Relaxed surfaces of S3InGa (P-3m1)

Miller indices refer to the conventional cell with roughly a = 3.7 Å, c = 18.2 Å. A slab's termination, or an adsorbate's site, needn't be the most stable one. Unless it was free, the lattice is the bulk crystal's, which may come from another functional.

A (0001) slab (2 Ga, 2 In and 6 S atoms), relaxed in r2SCAN+rVV10:
10
Lattice="3.7512 0 0 -1.8756 3.2487 0 0 0 29.5124" pbc="T T F"
S 1.876 1.083 7.164
Ga 0 2.166 8.13
S 0 2.166 10.319
In 0 0 11.979
S 1.876 1.083 13.237
S 0 2.166 16.275
In 0 0 17.533
S 1.876 1.083 19.193
Ga 1.876 1.083 21.383
S 0 2.166 22.348

A (0001) slab (2 Ga, 2 In and 6 S atoms), relaxed in r2SCAN+rVV10:
10
Lattice="3.7512 0 0 -1.8756 3.2487 0 0 0 29.6289" pbc="T T F"
S 0 2.166 7.167
In 0 0 8.425
S 1.876 1.083 10.086
Ga 1.876 1.083 12.274
S 0 2.166 13.236
S 1.876 1.083 16.393
Ga 0 2.166 17.355
S 0 2.166 19.543
In 0 0 21.204
S 1.876 1.083 22.462

A (0001) slab (4 Ga, 4 In and 12 S atoms), relaxed in r2SCAN+rVV10 with the first 10 atoms held:
20
Lattice="3.7512 0 0 -1.8756 3.2487 0 0 0 47.8375" pbc="T T F"
S 0 2.166 16.274
In 0 0 17.532
S 1.876 1.083 19.192
Ga 1.876 1.083 21.381
S 0 2.166 22.342
S 1.876 1.083 25.495
Ga 0 2.166 26.457
S 0 2.166 28.646
In 0 0 30.305
S 1.876 1.083 31.563
S 1.876 1.083 7.164
Ga 0 2.166 8.13
S 0 2.166 10.319
In 0 0 11.979
S 1.876 1.083 13.237
S 0 2.166 34.601
In 0 0 35.858
S 1.876 1.083 37.518
Ga 1.876 1.083 39.708
S 0 2.166 40.673
